Relaxed point defects in AgCu3In4Te8 (P1)

Each is one defect in a periodic cell, named by the atoms that it adds and removes. Nearby atoms may have rearranged, and its site needn't be the most stable one. Unless it was free, the lattice is the bulk crystal's, which may come from another functional.

Sb in place of one Te atom (Ag3Cu9In12SbTe23, charge +1), relaxed in r2SCAN+rVV10:
48
Lattice="-9.3816 -7.0027 -0.0243 -9.383 7.0034 0.0248 3.1276 -1.3808 -11.2093" pbc="T T T"
Ag -15.623 -1.381 -11.198
Ag -9.374 -1.365 -11.185
Ag -3.1 -1.422 -11.205
Te -7.736 -3.516 -10.674
Te -1.403 -3.508 -10.662
Te -4.63 3.456 -10.638
In -9.391 -5.601 -9.774
In -12.485 1.436 -9.787
In -6.376 1.394 -9.698
Te -4.574 -0.67 -8.995
Te 1.694 -0.672 -8.971
Te -10.811 -0.671 -8.939
In -12.536 -2.851 -8.397
In -6.249 -2.828 -8.403
In -9.287 4.085 -8.293
Te -10.967 -5.002 -7.49
Te -4.668 -4.984 -7.522
Sb -7.786 1.938 -7.319
Cu -6.241 -6.949 -6.993
Cu -3.18 0.018 -6.959
Cu -9.385 -0.067 -6.876
Te -14.346 -2.084 -6.353
Te -8.021 -2.142 -6.301
Te -1.776 -2.061 -6.35
Cu -3.115 -4.133 -5.651
Cu -9.43 -4.201 -5.607
Cu -6.239 2.842 -5.504
Te -7.831 -6.165 -5.117
Te -4.736 0.81 -5.06
Te -10.98 0.861 -5.091
In -12.544 -1.401 -4.253
In -0.003 -1.373 -4.279
In -6.254 -1.421 -4.222
Te -4.463 -3.49 -3.554
Te -10.773 -3.477 -3.537
Te -7.597 3.56 -3.458
In -6.256 -5.544 -2.878
In -9.346 1.43 -2.848
In -3.135 1.419 -2.822
Te -1.629 -0.81 -2.055
Te -14.155 -0.768 -2.035
Te -7.905 -0.819 -2.036
Cu -9.408 -2.812 -1.471
Cu -3.126 -2.804 -1.481
Cu -6.227 4.228 -1.394
Te -7.924 -4.788 -0.767
Te -11.051 2.205 -0.777
Te -4.818 2.209 -0.724

Sb in place of one Te atom (Ag3Cu9In12SbTe23, atomic moments summing to 0.7 μB), relaxed in r2SCAN+rVV10:
48
Lattice="-9.3816 -7.0027 -0.0243 -9.383 7.0034 0.0248 3.1276 -1.3808 -11.2093" pbc="T T T"
Ag -15.615 -1.396 -11.183
Ag -9.359 -1.367 -11.203
Te -7.711 -3.509 -10.674
Te -1.416 -3.494 -10.663
Te -4.596 3.454 -10.653
In -9.373 -5.597 -9.79
In -3.102 -5.556 -9.807
In -6.36 1.434 -9.675
Te -10.804 -0.659 -8.96
Te 1.689 -0.673 -8.962
Te -4.553 -0.649 -9.001
In -12.527 -2.824 -8.4
In -6.227 -2.803 -8.398
In -9.298 4.083 -8.297
Te -10.956 -4.988 -7.524
Te -4.671 -4.98 -7.52
Sb -7.794 1.952 -7.33
Cu -6.241 -6.949 -6.984
Cu -3.15 0.042 -6.96
Cu -9.383 -0.034 -6.901
Te -1.783 -2.055 -6.354
Te -14.317 -2.083 -6.337
Te -8.025 -2.139 -6.316
Cu -3.114 -4.135 -5.652
Cu -9.409 -4.215 -5.639
Cu -6.228 2.839 -5.532
Te -7.836 -6.185 -5.108
Te -4.71 0.819 -5.059
Te -10.981 0.85 -5.083
In -12.515 -1.4 -4.252
In -0.015 -1.395 -4.277
In -6.245 -1.409 -4.246
Te -10.745 -3.491 -3.557
Te -4.475 -3.493 -3.56
Te -7.62 3.541 -3.49
In -6.251 -5.559 -2.874
In -9.359 1.43 -2.844
In -3.101 1.409 -2.832
Te -7.895 -0.817 -2.053
Te -14.149 -0.791 -2.045
Te -1.62 -0.822 -2.042
Cu -9.398 -2.813 -1.475
Cu -3.139 -2.813 -1.477
Cu -6.244 4.205 -1.441
Te -7.921 -4.791 -0.763
Te -11.034 2.218 -0.759
Te -4.788 2.215 -0.746
Ag -6.226 -0.017 -0.01

Sb in place of one Te atom (Ag6Cu18In24SbTe47, charge -1), relaxed in r2SCAN+rVV10:
96
Lattice="9.3825 -1.3811 -11.2095 6.2563 -14.0063 -0.0492 -6.254 -8.3835 -11.2336" pbc="T T T"
Te 7.98 -23.044 -20.261
Te 4.83 -16.045 -20.227
In 9.385 -18.211 -19.633
In 6.234 -11.203 -19.599
Te 10.953 -20.38 -18.765
Te 7.825 -13.371 -18.748
Cu 6.279 -15.364 -18.209
Cu 3.152 -8.364 -18.183
Te 7.594 -17.486 -17.581
Te 4.454 -10.488 -17.539
Cu 6.249 -19.57 -16.886
Cu 3.112 -12.576 -16.867
Cu 9.375 -12.574 -16.856
Te 4.661 -14.572 -16.351
Te 1.534 -7.569 -16.329
In 3.117 -16.791 -15.51
In 9.385 -16.798 -15.508
In -0.023 -9.785 -15.489
In 6.256 -9.78 -15.484
Te 4.886 -18.878 -14.807
Te 11.16 -18.881 -14.8
Te 1.752 -11.879 -14.787
Te 8.019 -11.881 -14.772
In 3.111 -20.976 -14.164
In -0.021 -13.959 -14.105
In 6.257 -13.972 -14.114
In 3.138 -6.967 -14.097
Te 1.476 -16.193 -13.301
Te 7.733 -16.211 -13.301
Te 14.001 -16.2 -13.334
Te -1.628 -9.17 -13.262
Te 4.597 -9.215 -13.277
Te 10.821 -9.186 -13.285
Cu -0.028 -18.198 -12.72
Cu 6.234 -18.22 -12.733
Cu -3.149 -11.175 -12.693
Cu 3.098 -11.223 -12.71
Cu 9.36 -11.198 -12.696
Cu 6.26 -4.194 -12.678
Te 1.458 -20.175 -12.03
Te -1.683 -13.158 -11.988
Te 4.583 -13.187 -11.998
Te 10.827 -13.181 -11.995
Te 1.467 -6.177 -11.987
Te 7.704 -6.202 -11.993
Ag 3.128 -15.405 -11.244
Ag 9.378 -15.405 -11.241
Ag 0.018 -8.385 -11.21
Ag 6.24 -8.399 -11.224
Te -1.468 -17.497 -10.716
Te 4.806 -17.52 -10.714
Te -4.583 -10.501 -10.688
Te 1.666 -10.524 -10.689
Te 7.916 -10.513 -10.687
Te 4.804 -3.511 -10.673
In 3.122 -19.597 -9.842
In 0.005 -12.625 -9.813
In 6.254 -12.604 -9.804
In 12.508 -12.594 -9.821
In 3.121 -5.586 -9.79
In 9.363 -5.591 -9.826
Te 1.723 -14.684 -8.986
Te 7.955 -14.684 -8.994
Te -1.435 -7.674 -8.985
Te 4.827 -7.67 -8.975
In 6.23 -16.829 -8.389
In 3.11 -9.816 -8.389
In 9.385 -9.818 -8.398
In 6.258 -2.795 -8.379
Te 4.679 -11.995 -7.534
Te 10.955 -11.994 -7.537
Te 1.565 -4.999 -7.516
Te 7.825 -4.978 -7.529
Cu 3.148 -13.987 -6.96
Cu 9.39 -13.964 -6.97
Cu -0.009 -6.963 -6.963
Cu 6.286 -6.962 -6.969
Te 7.587 -9.095 -6.354
Te 4.465 -16.096 -6.341
Te 1.32 -9.093 -6.341
Te 4.454 -2.103 -6.337
Cu 3.13 -18.198 -5.672
Cu 6.222 -11.166 -5.661
Cu 3.122 -4.203 -5.646
Te 1.53 -13.184 -5.123
Te 7.748 -13.176 -5.14
Te -1.597 -6.19 -5.084
Te 4.673 -6.198 -5.124
In 6.359 -15.535 -4.266
In 3.103 -8.391 -4.252
Te 4.883 -10.481 -3.568
Sb 1.921 -3.496 -3.551
In 3.138 -12.59 -2.887
In 0.095 -5.452 -2.919
Ag 3.108 -7.003 -0.047
Ag -0.007 -0.014 -0.021

One Ag vacancy (Ag3Cu12In16Te32), relaxed in r2SCAN+rVV10:
63
Lattice="12.5097 -0.0005 -0.0003 -0.0006 5.6223 -11.1847 18.7632 14.0053 0.0485" pbc="T T T"
Ag 9.408 12.62 -11.153
Ag 25.026 19.618 -11.126
Te 11.059 10.477 -10.629
Te 17.301 10.485 -10.626
Te 26.721 17.502 -10.601
Te 20.285 17.692 -10.633
In 15.589 8.397 -9.799
In 9.43 8.356 -9.713
In 25.022 15.443 -9.717
In 18.811 15.496 -9.728
Te 11.198 6.271 -9.137
Te 4.813 6.34 -8.938
Te 14.201 13.339 -8.913
Te 20.46 13.352 -8.923
In 9.433 4.247 -8.361
In 21.842 18.186 -8.364
In 12.5 11.177 -8.325
In 18.755 11.193 -8.32
Te 7.824 9.009 -7.463
Te 14.07 8.998 -7.471
Te 17.198 16.022 -7.446
Te 23.439 16.032 -7.446
Cu 12.459 7 -7.017
Cu 6.257 7.027 -6.915
Cu 15.642 14.037 -6.888
Cu 21.894 14.034 -6.889
Te 7.601 4.905 -6.304
Te 13.835 4.908 -6.309
Te 16.968 11.912 -6.253
Te 23.224 11.906 -6.265
Cu 6.248 2.817 -5.601
Cu 12.502 2.815 -5.6
Cu 15.618 9.819 -5.576
Cu 21.884 9.814 -5.564
Te 10.936 7.817 -5.085
Te 17.173 7.827 -5.051
Te 20.302 14.823 -5.025
Te 26.569 14.829 -5.012
In 9.396 5.597 -4.227
In 15.621 5.602 -4.231
In 25.014 12.611 -4.185
In 18.719 12.635 -4.136
Te 4.88 3.507 -3.518
Te 11.155 3.5 -3.509
Te 14.299 10.532 -3.477
Te 20.53 10.537 -3.489
In 3.076 1.455 -2.787
In 12.514 8.434 -2.814
In 18.772 8.448 -2.81
In 28.194 15.371 -2.758
Te 7.741 6.195 -2.025
Te 13.974 6.158 -2.011
Te 23.353 13.202 -1.994
Te 17.273 13.275 -1.828
Cu 6.251 4.185 -1.452
Cu 12.562 4.082 -1.413
Cu 15.714 11.282 -1.448
Cu 21.801 11.241 -1.343
Te 13.85 2.001 -0.67
Te 7.728 2.215 -0.731
Te 17.098 9.232 -0.703
Te 23.326 9.253 -0.715
Ag 15.64 7.005 0.023

One Te vacancy (Ag3Cu9In12Te23, charge +2), relaxed in r2SCAN+rVV10:
47
Lattice="-9.3816 -7.0027 -0.0243 -9.383 7.0034 0.0248 3.1276 -1.3808 -11.2093" pbc="T T T"
Ag -15.457 -1.355 -11.198
Ag -9.439 -1.407 -11.2
Te -7.741 -3.493 -10.669
Te -4.512 3.484 -10.653
In -9.417 -5.546 -9.768
In -6.204 1.435 -9.804
In -12.954 0.946 -9.643
Te -10.836 -0.678 -8.96
Te 1.792 -0.573 -9.028
Te -4.543 -0.675 -8.917
In -6.305 -2.783 -8.395
In -12.504 -2.878 -8.323
In -8.998 4.381 -7.852
Te -10.918 -5.016 -7.463
Te -7.829 1.918 -7.519
Te -4.724 -4.923 -7.427
Cu -15.613 0.046 -6.92
Cu -9.429 -0.011 -6.916
Cu -3.101 0.041 -6.908
Te -14.316 -2.106 -6.319
Te -8.067 -2.099 -6.328
Te -1.78 -2.067 -6.262
Cu -9.344 -4.2 -5.622
Cu -12.459 2.821 -5.589
Cu -6.305 2.812 -5.634
Te -7.84 -6.206 -5.084
Te -10.995 0.804 -5.071
Te -4.731 0.833 -5.094
In -12.515 -1.422 -4.256
In -6.276 -1.362 -4.288
In -9.375 5.625 -4.1
Te -10.743 -3.503 -3.586
Te -4.533 -3.481 -3.618
Te -7.629 3.484 -3.524
In -15.568 1.37 -2.875
In -3.113 1.424 -2.889
In -9.405 1.416 -2.849
Te -7.936 -0.849 -2.092
Te -14.148 -0.856 -2.049
Te -1.628 -0.748 -1.932
Cu -12.167 4.059 -1.915
Cu -9.507 -2.762 -1.491
Cu -6.251 4.146 -1.471
Te -7.934 -4.694 -0.888
Te -4.733 2.208 -0.756
Te -11.077 2.175 -0.705
Ag -6.597 0.385 -0.147

One Te vacancy (Ag3Cu9In12Te23), relaxed in r2SCAN+rVV10:
47
Lattice="-9.3816 -7.0027 -0.0243 -9.383 7.0034 0.0248 3.1276 -1.3808 -11.2093" pbc="T T T"
Ag -6.166 -8.257 -11.089
Ag -9.442 -1.446 -11.147
Te -7.712 -3.537 -10.656
Te -4.577 3.508 -10.661
In -9.323 -5.651 -9.73
In -2.68 -5.03 -9.664
In -6.261 1.45 -9.727
Te -10.822 -0.553 -8.955
Te 1.492 -0.913 -8.934
Te -4.572 -0.674 -8.892
In -0.5 -3.121 -8.697
In -12.499 -2.733 -8.399
In -6.276 -2.85 -8.339
Te -4.717 -5.058 -7.582
Te -10.958 -4.954 -7.522
Te -7.898 2.083 -7.527
Cu -15.71 -0.043 -6.994
Cu -9.335 0.033 -6.943
Cu -3.066 0.025 -6.896
Te -14.304 -2.11 -6.319
Te -8.056 -2.109 -6.292
Te -1.824 -2.143 -6.307
Cu -3.218 -4.241 -5.657
Cu -9.407 -4.206 -5.612
Cu -6.304 2.825 -5.629
Te -7.82 -6.169 -5.083
Te -10.987 0.81 -5.097
Te -4.735 0.838 -5.096
In -6.232 -1.403 -4.266
In 0.015 -1.413 -4.301
In -12.499 -1.419 -4.246
Te -10.719 -3.515 -3.497
Te -4.516 -3.518 -3.54
Te -7.622 3.493 -3.517
In -9.386 1.399 -2.865
In -3.127 1.41 -2.87
In -6.302 -5.569 -2.76
Te -7.931 -0.888 -2.071
Te -14.162 -0.822 -2.052
Te -1.525 -0.718 -1.994
Cu -12.103 4.095 -1.884
Cu -9.341 -2.952 -1.39
Cu -6.252 4.162 -1.439
Te -11.053 2.153 -0.705
Te -4.742 2.201 -0.719
Te -7.681 -4.672 -0.49
Ag -6.553 0.303 -0.094

One Te vacancy (Ag3Cu9In12Te23, charge -2), relaxed in r2SCAN+rVV10:
47
Lattice="-9.3816 -7.0027 -0.0243 -9.383 7.0034 0.0248 3.1276 -1.3808 -11.2093" pbc="T T T"
Ag -9.504 -1.412 -11.088
Ag -6.284 5.551 -11.003
Ag -2.594 -2.135 -10.756
Te -7.69 -3.459 -10.641
Te -4.572 3.429 -10.633
In -2.936 -4.895 -10.232
In -9.312 -5.59 -9.779
In -6.276 1.397 -9.652
Te -4.516 -0.737 -8.99
Te -10.96 -0.377 -9.011
In -0.488 -2.618 -8.939
Te 1.692 -0.639 -8.838
In -12.458 -2.661 -8.426
In -6.234 -2.868 -8.261
Te -4.563 -4.992 -7.619
Te -7.997 2.232 -7.615
Te -10.96 -4.926 -7.536
Cu -6.156 -6.887 -6.952
Cu -9.368 0.123 -7.029
Cu -3.118 0.04 -6.938
Te -14.302 -2.082 -6.332
Te -1.787 -2.099 -6.279
Te -8.095 -2.024 -6.3
Cu -6.368 2.854 -5.683
Cu -9.412 -4.155 -5.608
Cu -3.152 -4.207 -5.621
Te -7.85 -6.178 -5.124
Te -10.945 0.805 -5.054
Te -4.783 0.864 -5.109
In -12.53 -1.399 -4.255
In -0.017 -1.415 -4.256
In -6.282 -1.385 -4.213
Te -4.579 -3.568 -3.557
Te -10.77 -3.475 -3.5
Te -7.628 3.481 -3.499
In -6.36 -5.656 -2.804
In -9.334 1.331 -2.775
In -3.195 1.441 -2.836
Te -14.174 -0.891 -2.021
Te -1.636 -0.757 -2.001
Te -7.701 -0.805 -1.834
Cu -12.228 4.071 -1.837
Cu -9.324 -2.787 -1.452
Cu -6.215 4.023 -1.387
Te -8.031 -4.894 -0.752
Te -11.066 2.16 -0.686
Te -4.838 1.947 -0.609

One Te vacancy (Ag3Cu9In12Te23, charge -1, atomic moments summing to 0.7 μB), relaxed in r2SCAN+rVV10:
47
Lattice="-9.3816 -7.0027 -0.0243 -9.383 7.0034 0.0248 3.1276 -1.3808 -11.2093" pbc="T T T"
Ag -9.469 -1.431 -11.108
Ag -15.563 -1.308 -11.03
Te -7.704 -3.506 -10.651
Te -4.572 3.471 -10.636
In -2.706 -4.964 -9.891
In -9.284 -5.636 -9.724
In -6.265 1.432 -9.666
In -0.475 -2.971 -8.887
Te 1.599 -0.802 -8.87
Te -4.561 -0.697 -8.873
Te -10.874 -0.523 -8.945
In -12.468 -2.741 -8.39
In -6.246 -2.9 -8.311
Te -4.636 -5.051 -7.588
Te -10.947 -4.975 -7.522
Te -7.932 2.118 -7.528
Cu -9.34 0.04 -6.951
Cu -15.621 0.012 -6.949
Cu -3.065 0.018 -6.868
Te -14.297 -2.122 -6.315
Te -8.059 -2.106 -6.303
Te -1.771 -2.136 -6.328
Cu -3.175 -4.199 -5.656
Cu -9.39 -4.216 -5.621
Cu -6.322 2.819 -5.629
Te -7.828 -6.199 -5.09
Te -10.983 0.808 -5.079
Te -4.749 0.834 -5.079
In -6.236 -1.424 -4.266
In -0.017 -1.421 -4.281
In -12.511 -1.419 -4.247
Te -10.752 -3.528 -3.533
Te -4.517 -3.542 -3.54
Te -7.629 3.49 -3.503
In -3.132 1.388 -2.852
In -6.335 -5.587 -2.781
In -9.392 1.396 -2.841
Te -7.928 -0.898 -2.063
Te -14.161 -0.82 -2.042
Te -1.553 -0.75 -1.963
Cu -12.153 4.078 -1.827
Cu -9.405 -2.935 -1.429
Cu -6.251 4.159 -1.433
Te -11.047 2.146 -0.671
Te -4.735 2.195 -0.696
Te -7.811 -4.744 -0.597
Ag -6.521 0.254 -0.069

One Te vacancy (Ag3Cu9In12Te23, charge +1, atomic moments summing to 0.6 μB), relaxed in r2SCAN+rVV10:
47
Lattice="-9.3816 -7.0027 -0.0243 -9.383 7.0034 0.0248 3.1276 -1.3808 -11.2093" pbc="T T T"
Ag -3.106 -1.382 -11.126
Te -7.717 -3.471 -10.69
Te -1.457 -3.527 -10.701
Te -4.655 3.576 -10.598
In -3.148 -5.585 -9.813
In -9.39 -5.547 -9.778
In -6.195 1.394 -9.717
Te -10.821 -0.663 -8.979
Te 1.682 -0.637 -8.969
Te -4.526 -0.684 -8.898
In -6.27 -2.823 -8.374
In -0.057 -2.761 -8.391
In -12.536 -2.787 -8.329
Te -10.963 -4.968 -7.502
Te -4.691 -4.986 -7.522
Te -7.889 2.012 -7.524
Cu -6.302 -6.899 -6.965
Cu -9.397 0.002 -6.946
Cu -3.071 0.021 -6.895
Te -8.058 -2.101 -6.322
Te -1.763 -2.102 -6.274
Te -14.37 -2.025 -6.306
Cu -5.978 2.692 -6.072
Cu -3.157 -4.155 -5.651
Cu -9.409 -4.173 -5.625
Te -7.923 -6.209 -5.117
Te -11.037 0.807 -5.129
Te -4.687 0.816 -5.043
In -12.552 -1.456 -4.255
In -6.244 -1.41 -4.303
In -9.143 5.313 -4.18
Te -4.514 -3.502 -3.572
Te -10.734 -3.469 -3.546
In -6.335 -5.538 -2.938
In -3.064 1.433 -2.827
In -9.704 1.018 -2.722
Te -1.624 -0.841 -2.15
Te -14.133 -0.697 -2.075
Te -7.815 -0.829 -2.017
Cu -9.384 -2.794 -1.474
Cu -3.188 -2.745 -1.538
Cu -5.886 4.419 -0.905
Te -7.949 -4.799 -0.778
Te -4.787 2.191 -0.739
Te -11.039 2.339 -0.725
Ag -0.121 0.037 -0.056
Ag -12.461 0.085 -0.007

One Te vacancy (Ag3Cu9In12Te23, charge +2), relaxed in HSE06:
47
Lattice="-9.3816 -7.0027 -0.0243 -9.383 7.0034 0.0248 3.1276 -1.3808 -11.2093" pbc="T T T"
Ag -15.459 -1.361 -11.2
Ag -9.433 -1.409 -11.202
Te -7.746 -3.51 -10.648
Te -4.523 3.473 -10.624
In -9.408 -5.553 -9.773
In -6.196 1.434 -9.81
In -12.96 0.924 -9.63
Te -10.848 -0.689 -8.96
Te 1.78 -0.581 -9.024
Te -4.562 -0.665 -8.918
In -6.307 -2.773 -8.405
In -12.512 -2.871 -8.333
In -8.973 4.397 -7.827
Te -7.816 1.943 -7.558
Te -10.909 -4.984 -7.515
Te -4.728 -4.898 -7.477
Cu -9.427 0.005 -6.901
Cu -15.606 0.061 -6.903
Cu -3.088 0.064 -6.903
Te -14.291 -2.106 -6.333
Te -8.046 -2.098 -6.338
Te -1.756 -2.065 -6.258
Cu -9.352 -4.195 -5.621
Cu -12.465 2.819 -5.592
Cu -6.298 2.816 -5.626
Te -7.848 -6.213 -5.057
Te -4.73 0.82 -5.071
Te -11.002 0.793 -5.04
In -12.532 -1.42 -4.265
In -6.279 -1.366 -4.292
In -9.373 5.622 -4.107
Te -10.793 -3.509 -3.591
Te -4.556 -3.481 -3.611
Te -7.674 3.48 -3.532
In -15.56 1.366 -2.878
In -3.123 1.422 -2.877
In -9.409 1.414 -2.839
Te -14.147 -0.855 -2.06
Te -7.936 -0.843 -2.103
Te -1.608 -0.73 -1.967
Cu -12.175 4.07 -1.891
Cu -9.515 -2.779 -1.509
Cu -6.269 4.135 -1.484
Te -7.907 -4.706 -0.88
Te -11.044 2.169 -0.698
Te -4.722 2.205 -0.745
Ag -6.574 0.358 -0.135

One Te vacancy (Ag3Cu9In12Te23), relaxed in HSE06:
47
Lattice="-9.3816 -7.0027 -0.0243 -9.383 7.0034 0.0248 3.1276 -1.3808 -11.2093" pbc="T T T"
Ag -6.156 -8.253 -11.086
Ag -9.434 -1.45 -11.147
Te -7.724 -3.554 -10.62
Te -4.587 3.49 -10.628
In -9.335 -5.65 -9.736
In -6.253 1.444 -9.732
In -2.68 -5.074 -9.627
Te 1.447 -0.929 -8.964
Te -4.596 -0.675 -8.897
Te -10.817 -0.57 -8.947
In -0.499 -3.131 -8.657
In -12.5 -2.731 -8.411
In -6.274 -2.848 -8.345
Te -4.719 -5.032 -7.603
Te -10.947 -4.918 -7.562
Te -7.881 2.1 -7.576
Cu -15.717 -0.053 -7.003
Cu -9.319 0.051 -6.928
Cu -3.063 0.055 -6.897
Te -14.269 -2.115 -6.329
Te -8.021 -2.103 -6.304
Te -1.808 -2.126 -6.312
Cu -3.206 -4.229 -5.651
Cu -9.397 -4.197 -5.613
Cu -6.302 2.826 -5.626
Te -7.819 -6.185 -5.062
Te -10.986 0.795 -5.064
Te -4.74 0.821 -5.068
In -6.241 -1.404 -4.27
In 0.009 -1.413 -4.308
In -12.509 -1.414 -4.247
Te -10.765 -3.51 -3.512
Te -4.54 -3.51 -3.54
Te -7.664 3.486 -3.522
In -9.397 1.397 -2.851
In -3.129 1.405 -2.862
In -6.289 -5.57 -2.765
Te -7.932 -0.872 -2.093
Te -14.156 -0.819 -2.062
Te -1.509 -0.704 -2.018
Cu -12.113 4.104 -1.863
Cu -6.265 4.154 -1.451
Cu -9.357 -2.95 -1.402
Te -11.025 2.147 -0.695
Te -4.728 2.193 -0.719
Te -7.651 -4.656 -0.496
Ag -6.546 0.291 -0.091

One Te vacancy (Ag3Cu9In12Te23, charge -1, atomic moments summing to 0.7 μB), relaxed in HSE06:
47
Lattice="-9.3816 -7.0027 -0.0243 -9.383 7.0034 0.0248 3.1276 -1.3808 -11.2093" pbc="T T T"
Ag -9.468 -1.433 -11.1
Ag -15.562 -1.311 -11.031
Te -7.714 -3.519 -10.619
Te -4.584 3.454 -10.6
In -2.712 -4.996 -9.873
In -9.287 -5.637 -9.727
In -6.262 1.427 -9.669
In -0.468 -2.97 -8.856
Te 1.58 -0.805 -8.882
Te -4.59 -0.698 -8.878
Te -10.883 -0.535 -8.939
In -12.473 -2.733 -8.401
In -6.244 -2.895 -8.32
Te -4.632 -5.018 -7.615
Te -10.942 -4.941 -7.56
Te -7.911 2.139 -7.573
Cu -15.613 0.025 -6.947
Cu -3.059 0.035 -6.872
Cu -9.323 0.059 -6.947
Te -14.272 -2.123 -6.324
Te -8.027 -2.101 -6.313
Te -1.763 -2.135 -6.323
Cu -9.387 -4.205 -5.619
Cu -3.174 -4.199 -5.638
Cu -6.318 2.819 -5.625
Te -7.831 -6.212 -5.07
Te -10.977 0.79 -5.052
Te -4.747 0.815 -5.054
In -12.527 -1.411 -4.25
In -6.244 -1.42 -4.27
In -0.024 -1.423 -4.292
Te -10.794 -3.519 -3.537
Te -4.559 -3.534 -3.535
Te -7.67 3.485 -3.505
In -6.329 -5.596 -2.784
In -9.398 1.392 -2.828
In -3.137 1.383 -2.845
Te -7.92 -0.88 -2.079
Te -14.156 -0.82 -2.05
Te -1.537 -0.734 -1.995
Cu -12.15 4.08 -1.838
Cu -9.408 -2.934 -1.439
Cu -6.262 4.146 -1.439
Te -11.021 2.14 -0.668
Te -4.719 2.178 -0.691
Te -7.787 -4.746 -0.604
Ag -6.507 0.232 -0.054

One Te vacancy (Ag3Cu9In12Te23, charge -2), relaxed in HSE06:
47
Lattice="-9.3816 -7.0027 -0.0243 -9.383 7.0034 0.0248 3.1276 -1.3808 -11.2093" pbc="T T T"
Ag -9.499 -1.41 -11.084
Ag -6.299 5.549 -10.996
Ag -2.59 -2.137 -10.746
Te -7.698 -3.468 -10.609
Te -4.579 3.429 -10.605
In -2.958 -4.92 -10.235
In -9.304 -5.593 -9.785
In -6.261 1.396 -9.662
Te -4.536 -0.735 -8.99
Te -10.977 -0.393 -9.008
In -0.468 -2.606 -8.919
Te 1.682 -0.624 -8.828
In -12.465 -2.669 -8.426
In -6.224 -2.862 -8.269
Te -7.977 2.243 -7.659
Te -4.561 -4.966 -7.635
Te -10.957 -4.909 -7.585
Cu -9.353 0.131 -7.025
Cu -3.116 0.05 -6.919
Cu -15.525 0.125 -6.901
Te -14.28 -2.095 -6.332
Te -1.757 -2.09 -6.285
Te -8.068 -2.036 -6.305
Cu -6.371 2.842 -5.67
Cu -9.41 -4.173 -5.614
Cu -3.139 -4.19 -5.615
Te -7.858 -6.213 -5.09
Te -4.778 0.845 -5.06
Te -10.942 0.793 -5.023
In -12.535 -1.396 -4.259
In -0.035 -1.413 -4.262
In -6.292 -1.384 -4.22
Te -4.62 -3.558 -3.564
Te -10.808 -3.481 -3.515
Te -7.669 3.491 -3.499
In -6.369 -5.647 -2.803
In -9.338 1.346 -2.771
In -3.188 1.432 -2.822
Te -14.178 -0.872 -2.04
Te -1.622 -0.748 -2.029
Te -7.709 -0.789 -1.874
Cu -12.23 4.067 -1.854
Cu -9.335 -2.787 -1.47
Cu -6.221 4.015 -1.394
Te -8.025 -4.901 -0.765
Te -11.033 2.157 -0.685
Te -4.81 1.943 -0.605

One Te vacancy (Ag3Cu9In12Te23, charge +1, atomic moments summing to 0.6 μB), relaxed in HSE06:
47
Lattice="-9.3816 -7.0027 -0.0243 -9.383 7.0034 0.0248 3.1276 -1.3808 -11.2093" pbc="T T T"
Ag -9.474 -1.401 -11.193
Te -7.755 -3.499 -10.657
Te -4.498 3.468 -10.622
In -9.375 -5.576 -9.795
In -6.2 1.447 -9.81
In -13.516 0.321 -9.406
Te 1.802 -0.625 -9.076
Te -10.885 -0.662 -8.965
Te -4.581 -0.665 -8.93
In -12.39 -2.9 -8.358
In -6.306 -2.803 -8.4
In -8.984 4.409 -7.793
Te -7.853 1.926 -7.566
Te -10.876 -5.053 -7.519
Te -4.677 -4.796 -7.412
Cu -15.52 0.098 -6.989
Cu -9.465 -0.026 -6.904
Cu -3.109 0.042 -6.902
Te -14.259 -2.115 -6.41
Te -8.05 -2.093 -6.339
Te -1.747 -2.051 -6.199
Cu -6.319 2.841 -5.665
Cu -9.322 -4.22 -5.634
Cu -12.438 2.851 -5.498
Te -7.793 -6.231 -5.108
Te -4.744 0.833 -5.07
Te -11.017 0.79 -5.036
In -12.561 -1.434 -4.291
In -6.279 -1.373 -4.297
In 0.026 -1.319 -4.101
Te -10.803 -3.51 -3.628
Te -7.681 3.499 -3.551
Te -4.527 -3.428 -3.548
In -15.58 1.414 -2.887
In -3.122 1.421 -2.881
In -9.417 1.427 -2.843
Te -14.16 -0.832 -2.087
Te -7.959 -0.839 -2.12
Te -1.559 -0.672 -1.908
Cu -12.141 4.137 -1.837
Cu -9.555 -2.789 -1.539
Cu -6.265 4.142 -1.507
Te -7.758 -4.518 -0.903
Te -4.728 2.203 -0.755
Te -11.055 2.176 -0.695
Ag -6.585 0.35 -0.147
Ag -18.391 0.143 -0.048
